Relaxed structures from a DFT study of CH2CCH2 adsorbed on Mo(111)

They can include metastable forms and reference structures, such as a clean host or a free molecule. Learned potentials proposed many of the starting structures, and made any amorphous part.

A slab (C3H4Mo84), relaxed in rev-vdW-DF2 with the first 42 atoms held:
91
Lattice="11.7814 0 0 -5.8907 10.203 0 0 0 25" pbc="T T F"
Mo 9.257 0.486 6
Mo 1.683 1.943 6
Mo 5.891 3.401 6
Mo -1.683 4.859 6
Mo 2.525 6.316 6
Mo 6.732 7.774 6
Mo -0.841 9.231 6
Mo 6.732 0.972 6.909
Mo -0.841 2.429 6.909
Mo 3.366 3.887 6.909
Mo 7.574 5.344 6.909
Mo 0 6.802 6.909
Mo 4.208 8.26 6.909
Mo -3.366 9.717 6.909
Mo 0 0 7.818
Mo 4.208 1.458 7.818
Mo 8.415 2.915 7.818
Mo 0.842 4.373 7.818
Mo 5.049 5.83 7.818
Mo -2.525 7.288 7.818
Mo 1.683 8.745 7.818
Mo 9.257 0.486 8.727
Mo 1.683 1.943 8.727
Mo 5.891 3.401 8.727
Mo -1.683 4.859 8.727
Mo 2.525 6.316 8.727
Mo 6.732 7.774 8.727
Mo -0.841 9.231 8.727
Mo 6.732 0.972 9.636
Mo -0.841 2.429 9.636
Mo 3.366 3.887 9.636
Mo 7.574 5.344 9.636
Mo 0 6.802 9.636
Mo 4.208 8.26 9.636
Mo -3.366 9.717 9.636
Mo 0 0 10.545
Mo 4.208 1.458 10.545
Mo 8.415 2.915 10.545
Mo 0.842 4.373 10.545
Mo 5.049 5.83 10.545
Mo -2.525 7.288 10.545
Mo 1.683 8.745 10.545
Mo 9.258 0.48 11.471
Mo 1.68 1.943 11.467
Mo 5.896 3.399 11.454
Mo -1.687 4.863 11.462
Mo 2.519 6.316 11.463
Mo 6.737 7.778 11.47
Mo -0.842 9.233 11.469
Mo 3.368 3.884 12.33
Mo 6.729 0.962 12.394
Mo -0.839 2.426 12.397
Mo 7.569 5.349 12.386
Mo -0.002 6.797 12.4
Mo 4.21 8.246 12.413
Mo -3.359 9.717 12.414
Mo 4.199 1.477 13.301
Mo 8.421 2.906 13.291
Mo 0.836 4.371 13.29
Mo 5.033 5.809 13.276
Mo -2.535 7.294 13.302
Mo 1.68 8.749 13.304
Mo 5.885 10.19 13.307
Mo 1.676 1.926 14.239
Mo 5.908 3.396 14.176
Mo 2.537 6.315 14.243
Mo 9.25 0.473 14.284
Mo -1.689 4.864 14.261
Mo 6.698 7.75 14.283
Mo -0.858 9.244 14.28
Mo 6.691 0.992 15.03
Mo -0.837 2.437 15.025
Mo 3.316 3.899 15.023
Mo 7.542 5.336 15.016
Mo 0.001 6.786 15.024
Mo -3.35 9.74 15.045
Mo 4.209 8.212 15.053
Mo 8.431 2.912 15.734
Mo -2.537 7.288 15.744
Mo 1.666 8.742 15.74
Mo 5.887 10.19 15.744
Mo 4.267 1.619 15.84
Mo 0.837 4.349 15.79
Mo 5.096 5.685 15.866
C 4.039 3.532 17.103
C 2.63 3.95 17.26
H 1.954 3.117 17.558
C 5.068 4.322 17.721
H 6.078 3.905 17.778
H 2.473 4.858 17.875
H 4.79 4.937 18.593

A slab (C3H4Mo84), relaxed in rev-vdW-DF2 with the first 42 atoms held:
91
Lattice="11.7814 0 0 -5.8907 10.203 0 0 0 25" pbc="T T F"
Mo 9.257 0.486 6
Mo 1.683 1.943 6
Mo 5.891 3.401 6
Mo -1.683 4.859 6
Mo 2.525 6.316 6
Mo 6.732 7.774 6
Mo -0.841 9.231 6
Mo 6.732 0.972 6.909
Mo -0.841 2.429 6.909
Mo 3.366 3.887 6.909
Mo 7.574 5.344 6.909
Mo 0 6.802 6.909
Mo 4.208 8.26 6.909
Mo -3.366 9.717 6.909
Mo 0 0 7.818
Mo 4.208 1.458 7.818
Mo 8.415 2.915 7.818
Mo 0.842 4.373 7.818
Mo 5.049 5.83 7.818
Mo -2.525 7.288 7.818
Mo 1.683 8.745 7.818
Mo 9.257 0.486 8.727
Mo 1.683 1.943 8.727
Mo 5.891 3.401 8.727
Mo -1.683 4.859 8.727
Mo 2.525 6.316 8.727
Mo 6.732 7.774 8.727
Mo -0.841 9.231 8.727
Mo 6.732 0.972 9.636
Mo -0.841 2.429 9.636
Mo 3.366 3.887 9.636
Mo 7.574 5.344 9.636
Mo 0 6.802 9.636
Mo 4.208 8.26 9.636
Mo -3.366 9.717 9.636
Mo 0 0 10.545
Mo 4.208 1.458 10.545
Mo 8.415 2.915 10.545
Mo 0.842 4.373 10.545
Mo 5.049 5.83 10.545
Mo -2.525 7.288 10.545
Mo 1.683 8.745 10.545
Mo 9.258 0.488 11.468
Mo 1.679 1.945 11.466
Mo 5.893 3.401 11.46
Mo -1.68 4.853 11.473
Mo 2.526 6.318 11.466
Mo 6.733 7.777 11.463
Mo -0.848 9.229 11.465
Mo 6.734 0.967 12.386
Mo -0.847 2.432 12.391
Mo 3.359 3.883 12.384
Mo 7.576 5.332 12.395
Mo -0.002 6.793 12.399
Mo 4.219 8.264 12.393
Mo -3.377 9.711 12.396
Mo -0.016 0.031 13.318
Mo 4.203 1.448 13.289
Mo 8.437 2.911 13.309
Mo 0.82 4.356 13.308
Mo 5.044 5.833 13.286
Mo -2.53 7.288 13.298
Mo 1.679 8.739 13.292
Mo 9.273 0.473 14.222
Mo 1.665 1.917 14.217
Mo 5.878 3.405 14.248
Mo -1.697 4.874 14.284
Mo 2.523 6.326 14.255
Mo 6.727 7.76 14.25
Mo -0.853 9.229 14.265
Mo 6.733 0.964 14.998
Mo 3.357 3.874 14.993
Mo 7.559 5.326 15.029
Mo -0.002 6.797 15.031
Mo 4.226 8.272 15.027
Mo -3.397 9.715 15.032
Mo -0.862 2.471 15.206
Mo 4.225 1.464 15.736
Mo 5.033 5.824 15.739
Mo -2.545 7.289 15.743
Mo 1.663 8.726 15.738
Mo 8.34 2.893 15.791
Mo 0.898 4.399 15.787
Mo 5.908 10.14 15.871
C -0.553 1.568 17.172
C 9.833 1.933 17.335
C 0.318 2.718 17.336
H 9.111 1.107 17.433
H 1.397 2.516 17.433
H 9.641 2.778 18.031
H -0.054 3.5 18.032

A slab (C3H4Mo84), relaxed in rev-vdW-DF2 with the first 42 atoms held:
91
Lattice="11.7814 0 0 -5.8907 10.203 0 0 0 25" pbc="T T F"
Mo 9.257 0.486 6
Mo 1.683 1.943 6
Mo 5.891 3.401 6
Mo -1.683 4.859 6
Mo 2.525 6.316 6
Mo 6.732 7.774 6
Mo -0.841 9.231 6
Mo 6.732 0.972 6.909
Mo -0.841 2.429 6.909
Mo 3.366 3.887 6.909
Mo 7.574 5.344 6.909
Mo 0 6.802 6.909
Mo 4.208 8.26 6.909
Mo -3.366 9.717 6.909
Mo 0 0 7.818
Mo 4.208 1.458 7.818
Mo 8.415 2.915 7.818
Mo 0.842 4.373 7.818
Mo 5.049 5.83 7.818
Mo -2.525 7.288 7.818
Mo 1.683 8.745 7.818
Mo 9.257 0.486 8.727
Mo 1.683 1.943 8.727
Mo 5.891 3.401 8.727
Mo -1.683 4.859 8.727
Mo 2.525 6.316 8.727
Mo 6.732 7.774 8.727
Mo -0.841 9.231 8.727
Mo 6.732 0.972 9.636
Mo -0.841 2.429 9.636
Mo 3.366 3.887 9.636
Mo 7.574 5.344 9.636
Mo 0 6.802 9.636
Mo 4.208 8.26 9.636
Mo -3.366 9.717 9.636
Mo 0 0 10.545
Mo 4.208 1.458 10.545
Mo 8.415 2.915 10.545
Mo 0.842 4.373 10.545
Mo 5.049 5.83 10.545
Mo -2.525 7.288 10.545
Mo 1.683 8.745 10.545
Mo 9.252 0.491 11.462
Mo 1.68 1.944 11.468
Mo 5.894 3.403 11.47
Mo -1.683 4.858 11.47
Mo 2.526 6.31 11.471
Mo 6.726 7.774 11.464
Mo -0.836 9.232 11.455
Mo -3.366 9.709 12.329
Mo 6.728 0.977 12.392
Mo -0.847 2.424 12.4
Mo 3.369 3.872 12.414
Mo 7.58 5.344 12.411
Mo -0.002 6.793 12.388
Mo 4.212 8.255 12.399
Mo 4.192 1.436 13.301
Mo 8.405 2.924 13.304
Mo 0.836 4.378 13.304
Mo 5.048 5.821 13.306
Mo -2.532 7.309 13.275
Mo 1.691 8.741 13.291
Mo 5.884 10.199 13.291
Mo 1.677 1.952 14.234
Mo 6.746 7.758 14.246
Mo -0.824 9.219 14.176
Mo 9.243 0.489 14.265
Mo 5.867 3.394 14.281
Mo -1.709 4.89 14.286
Mo 2.528 6.305 14.278
Mo 6.689 0.962 15.023
Mo -0.847 2.421 15.022
Mo 3.367 3.837 15.049
Mo -0.027 6.816 15.023
Mo 4.218 8.267 15.025
Mo -3.42 9.711 15.023
Mo 7.593 5.372 15.053
Mo 8.396 2.909 15.743
Mo 0.829 4.37 15.741
Mo 5.044 5.819 15.745
Mo 1.706 8.739 15.736
Mo -0.001 0.011 15.788
Mo 4.198 1.272 15.838
Mo -2.424 7.393 15.873
C -2.612 9.783 17.098
C -4.076 9.913 17.256
H 1.492 0.733 17.557
C -1.943 8.671 17.718
H -0.851 8.694 17.785
H -4.556 9.125 17.871
H -2.43 8.201 18.589

A slab (C3H4Mo84), relaxed in rev-vdW-DF2 with the first 42 atoms held:
91
Lattice="11.7814 0 0 -5.8907 10.203 0 0 0 25" pbc="T T F"
Mo 9.257 0.486 6
Mo 1.683 1.943 6
Mo 5.891 3.401 6
Mo -1.683 4.859 6
Mo 2.525 6.316 6
Mo 6.732 7.774 6
Mo -0.841 9.231 6
Mo 6.732 0.972 6.909
Mo -0.841 2.429 6.909
Mo 3.366 3.887 6.909
Mo 7.574 5.344 6.909
Mo 0 6.802 6.909
Mo 4.208 8.26 6.909
Mo -3.366 9.717 6.909
Mo 0 0 7.818
Mo 4.208 1.458 7.818
Mo 8.415 2.915 7.818
Mo 0.842 4.373 7.818
Mo 5.049 5.83 7.818
Mo -2.525 7.288 7.818
Mo 1.683 8.745 7.818
Mo 9.257 0.486 8.727
Mo 1.683 1.943 8.727
Mo 5.891 3.401 8.727
Mo -1.683 4.859 8.727
Mo 2.525 6.316 8.727
Mo 6.732 7.774 8.727
Mo -0.841 9.231 8.727
Mo 6.732 0.972 9.636
Mo -0.841 2.429 9.636
Mo 3.366 3.887 9.636
Mo 7.574 5.344 9.636
Mo 0 6.802 9.636
Mo 4.208 8.26 9.636
Mo -3.366 9.717 9.636
Mo 0 0 10.545
Mo 4.208 1.458 10.545
Mo 8.415 2.915 10.545
Mo 0.842 4.373 10.545
Mo 5.049 5.83 10.545
Mo -2.525 7.288 10.545
Mo 1.683 8.745 10.545
Mo 9.258 0.487 11.466
Mo 1.676 1.946 11.482
Mo 5.894 3.398 11.457
Mo -1.676 4.856 11.464
Mo 2.528 6.312 11.465
Mo 6.735 7.782 11.464
Mo -0.842 9.232 11.463
Mo 6.732 0.967 12.396
Mo -0.839 2.424 12.41
Mo 3.365 3.878 12.399
Mo 7.579 5.34 12.389
Mo 0 6.807 12.395
Mo 4.207 8.254 12.394
Mo -3.368 9.717 12.403
Mo 0 0 13.3
Mo 4.189 1.451 13.274
Mo 8.414 2.91 13.285
Mo 0.843 4.368 13.295
Mo 5.05 5.832 13.278
Mo -2.526 7.287 13.283
Mo 1.682 8.744 13.292
Mo 9.253 0.463 14.275
Mo 5.897 3.38 14.268
Mo -1.664 4.865 14.277
Mo 2.506 6.324 14.289
Mo 6.711 7.764 14.273
Mo -0.848 9.275 14.284
Mo 1.694 1.951 14.351
Mo 6.733 0.979 15.024
Mo -0.924 2.447 15.047
Mo 3.432 3.93 15.015
Mo 7.579 5.336 15.004
Mo -0.002 6.832 15.021
Mo 4.201 8.251 15.027
Mo -3.355 9.633 15.058
Mo 0.881 4.417 15.74
Mo 5.069 5.827 15.744
Mo -2.532 7.246 15.748
Mo 1.68 8.744 15.749
Mo 4.187 1.522 15.819
Mo 8.387 2.918 15.754
Mo 5.902 10.145 15.768
C 0.897 2.093 16.524
C 1.948 0.991 16.583
H -0.138 1.713 16.959
H 1.148 2.869 17.314
C 2.952 1.095 17.615
H 3.377 0.17 18.023
H 2.878 1.916 18.345

A slab (C3H4Mo84), relaxed in rev-vdW-DF2 with the first 42 atoms held:
91
Lattice="11.7814 0 0 -5.8907 10.203 0 0 0 25" pbc="T T F"
Mo 9.257 0.486 6
Mo 1.683 1.943 6
Mo 5.891 3.401 6
Mo -1.683 4.859 6
Mo 2.525 6.316 6
Mo 6.732 7.774 6
Mo -0.841 9.231 6
Mo 6.732 0.972 6.909
Mo -0.841 2.429 6.909
Mo 3.366 3.887 6.909
Mo 7.574 5.344 6.909
Mo 0 6.802 6.909
Mo 4.208 8.26 6.909
Mo -3.366 9.717 6.909
Mo 0 0 7.818
Mo 4.208 1.458 7.818
Mo 8.415 2.915 7.818
Mo 0.842 4.373 7.818
Mo 5.049 5.83 7.818
Mo -2.525 7.288 7.818
Mo 1.683 8.745 7.818
Mo 9.257 0.486 8.727
Mo 1.683 1.943 8.727
Mo 5.891 3.401 8.727
Mo -1.683 4.859 8.727
Mo 2.525 6.316 8.727
Mo 6.732 7.774 8.727
Mo -0.841 9.231 8.727
Mo 6.732 0.972 9.636
Mo -0.841 2.429 9.636
Mo 3.366 3.887 9.636
Mo 7.574 5.344 9.636
Mo 0 6.802 9.636
Mo 4.208 8.26 9.636
Mo -3.366 9.717 9.636
Mo 0 0 10.545
Mo 4.208 1.458 10.545
Mo 8.415 2.915 10.545
Mo 0.842 4.373 10.545
Mo 5.049 5.83 10.545
Mo -2.525 7.288 10.545
Mo 1.683 8.745 10.545
Mo 9.252 0.486 11.469
Mo 1.681 1.938 11.464
Mo 5.888 3.401 11.466
Mo -1.687 4.865 11.464
Mo 2.528 6.318 11.466
Mo 6.734 7.774 11.466
Mo -0.841 9.229 11.467
Mo 6.727 0.967 12.407
Mo -0.851 2.426 12.376
Mo 3.372 3.892 12.373
Mo 7.572 5.347 12.399
Mo -0.002 6.793 12.406
Mo 4.207 8.255 12.407
Mo -3.358 9.701 12.385
Mo 4.206 1.447 13.289
Mo 8.409 2.912 13.293
Mo 0.849 4.367 13.27
Mo 5.035 5.826 13.298
Mo -2.529 7.307 13.303
Mo 1.676 8.738 13.304
Mo 5.889 10.196 13.291
Mo 1.662 1.944 14.142
Mo 9.243 0.466 14.28
Mo 5.901 3.39 14.265
Mo -1.675 4.873 14.284
Mo 2.488 6.284 14.278
Mo 6.718 7.789 14.287
Mo -0.838 9.234 14.288
Mo 6.718 0.968 15.043
Mo -0.86 2.442 15.002
Mo 7.566 5.347 15.016
Mo -0.011 6.78 15.043
Mo 4.19 8.252 15.034
Mo 3.37 3.878 15.051
Mo -3.375 9.74 15.089
Mo 8.408 2.918 15.742
Mo 5.071 5.841 15.748
Mo 0 0.039 15.76
Mo 4.128 1.51 15.774
Mo 0.829 4.258 15.832
Mo -2.52 7.274 15.756
Mo 1.676 8.734 15.752
C 2.452 2.585 16.774
C 2.082 1.079 16.894
H 0.966 1.112 17.19
C 1.853 3.476 17.703
H 2.518 0.679 17.837
H 2.375 4.399 17.993
H 1.15 3.087 18.454
